Relaxed structures: I41/amd TiO2(112) on R-3c LaAlO3(01-12)

1 cell of TiO2(112) on 1 of LaAlO3(01-12), with [1-10] along [01-1-1]; the film is strained by −0.3% and −2.0% in the plane and +1.3% along its normal. The learned potential PET-MAD placed the film on the substrate, for up to three pairs of terminations. DFT then relaxed up to 6 Å on each side of the interface, with the rest of the substrate held and the rest of the film rigid, and the same atoms of each slab alone.

The strained slab of I41/amd TiO2(112) alone (32 O and 16 Ti atoms), relaxed in r2SCAN+rVV10:
48
Lattice="5.3394 0 0 0 5.3496 0 0 0 32" pbc="T T F"
O 2.659 0.732 6.805
O 3.81 3.407 6.804
Ti 2.732 2.237 7.793
Ti 3.738 4.912 7.793
O 3.906 1.427 8.843
O 2.565 4.101 8.844
O 1.186 2.048 9.037
O 5.284 4.722 9.037
Ti 5.266 0.994 10.105
Ti 1.206 3.669 10.107
O 1.222 0.048 11.098
O 5.249 2.722 11.098
O 3.907 0.664 11.467
O 2.563 3.339 11.467
Ti 3.94 2.362 12.455
Ti 2.533 5.038 12.454
O 2.596 1.383 13.456
O 3.873 4.058 13.456
O 5.263 2.052 13.822
O 1.201 4.73 13.82
Ti 1.271 1.077 14.819
Ti 5.203 3.752 14.818
O 5.266 0.097 15.82
O 1.204 2.772 15.82
O 2.593 0.766 16.186
O 3.871 3.444 16.184
Ti 2.533 2.466 17.182
Ti 3.94 5.14 17.183
O 3.873 1.486 18.184
O 2.596 4.161 18.184
O 1.201 2.158 18.548
O 5.263 4.83 18.551
Ti 5.203 1.18 19.546
Ti 1.271 3.854 19.547
O 1.239 0.197 20.529
O 5.23 2.871 20.53
O 3.894 0.811 20.901
O 2.572 3.483 20.905
Ti 3.864 2.528 21.891
Ti 2.609 5.205 21.89
O 2.608 1.492 22.951
O 3.862 4.168 22.951
O 5.221 2.113 23.165
O 1.25 4.79 23.164
Ti 1.062 1.292 24.197
Ti 0.068 3.967 24.194
O 5.322 0.118 25.193
O 1.148 2.795 25.192
